Relaxed structures from a DFT study of gaseous CuCl(CO); name: carbonylchlorocopper

They can include metastable forms and fragments. An ion may have rearranged or come apart. Learned potentials proposed many of the starting structures.

The neutral form of CuCl(CO) (1 C, 1 Cl, 1 Cu and 1 O atoms, singlet), relaxed in ωB97X-D3(BJ):
4
pbc="F F F"
Cu 0.629 -0.056 0.23
Cl 2.582 -0.232 0.941
C -1.079 0.097 -0.393
O -2.131 0.191 -0.778

The cation of CuCl(CO) (1 C, 1 Cl, 1 Cu and 1 O atoms, charge +1, doublet), relaxed in ωB97X-D3(BJ):
4
pbc="F F F"
Cu -0.32 -0.295 -0.66
Cl -0.045 -0.827 -2.66
C 0.067 0.373 1.149
O 0.298 0.75 2.17

The anion of CuCl(CO) (1 C, 1 Cl, 1 Cu and 1 O atoms, charge -1, doublet), relaxed in ωB97X-D3(BJ):
4
pbc="F F F"
Cu 0.642 0.136 0.134
Cl 2.714 0.372 0.711
C -1.137 -0.308 -0.182
O -2.219 -0.199 -0.664
